Computed properties of Ta8Nb5 (P-1)

The starting structure is a guess, made by putting other elements into another crystal's structure, and relaxing or resizing it with learned potentials.

We optimised the atoms and lattice with plane-wave r2SCAN in our DFT code, keeping the symmetry. We then ran the hybrid HSE06 (our DFT code) on the result. For comparison we relaxed it with PBEsol (our DFT code) and the machine-learned potential MACE-MPA-0.

Computing times, on virtual CPUs of a shared AMD EPYC server
Method | k-points | One run
r2SCAN (our DFT code) | 7×6×5 | 2.2 min on 2 CPUs
r2SCAN (VASP) | 7×6×5 | not given
PBEsol (our DFT code) | 7×6×5 | 98 s on 2 CPUs
r2SCAN (our DFT code, second run) | 7×6×5 | 84 s on 2 CPUs
HSE06 (our DFT code) | 7×6×5 | 87 s on 12 CPUs
HSE03 (our DFT code) | 7×6×5 | 96 s on 12 CPUs
MACE-MPA-0 | n/a | under 1 s on 1 CPU
One run is the wall time to compute the 13-atom cell from scratch, at fixed geometry with those k-points, plus any analysis of its bands, orbitals and charges, which differs between methods.

HSE06 tends to make a metal's bands too wide and its moments too large, so a GGA is often nearer to measurement. The density of states is a broadened average over interpolated bands, and can be 20% or more from the value at the Fermi level itself.

Property | r2SCAN | HSE06 | PBEsol | MACE-MPA-0
Formation energy (eV/atom) | −0.003 | n/a | −0.004 | −0.006
Volume per atom (Å³) | 18.03 | n/a | 17.60 | 18.30
Bulk modulus (GPa) | n/a | n/a | 199 | 183
Density of states within 0.4 eV of E_F (states/eV per atom) | 1.27 | 1.07 | 1.31 | n/a
Highest phonon at Γ (cm⁻¹) | n/a | n/a | 192 | 180

It has no band gap in r2SCAN, and the states at the Fermi level are mainly Ta d and Nb d. It has none in HSE06 or HSE03 either.

At 0 K, PBEsol finds no imaginary vibration at the zone centre.

{"space_group": "P-1 (No. 2)", "abc_angstrom": [5.474, 5.479, 8.106], "angles": [89.85, 75.65, 84.61], "sites": [["Nb", "1a", 0, 0, 0], ["Nb", "2i", 0.5454, 0.775, 0.0745], ["Nb", "2i", 0.2244, 0.6146, 0.4636], ["Ta", "2i", 0.152, 0.0701, 0.3091], ["Ta", "2i", 0.3151, 0.1599, 0.6148], ["Ta", "2i", 0.6162, 0.3135, 0.2316], ["Ta", "2i", 0.0852, 0.5435, 0.1521]]}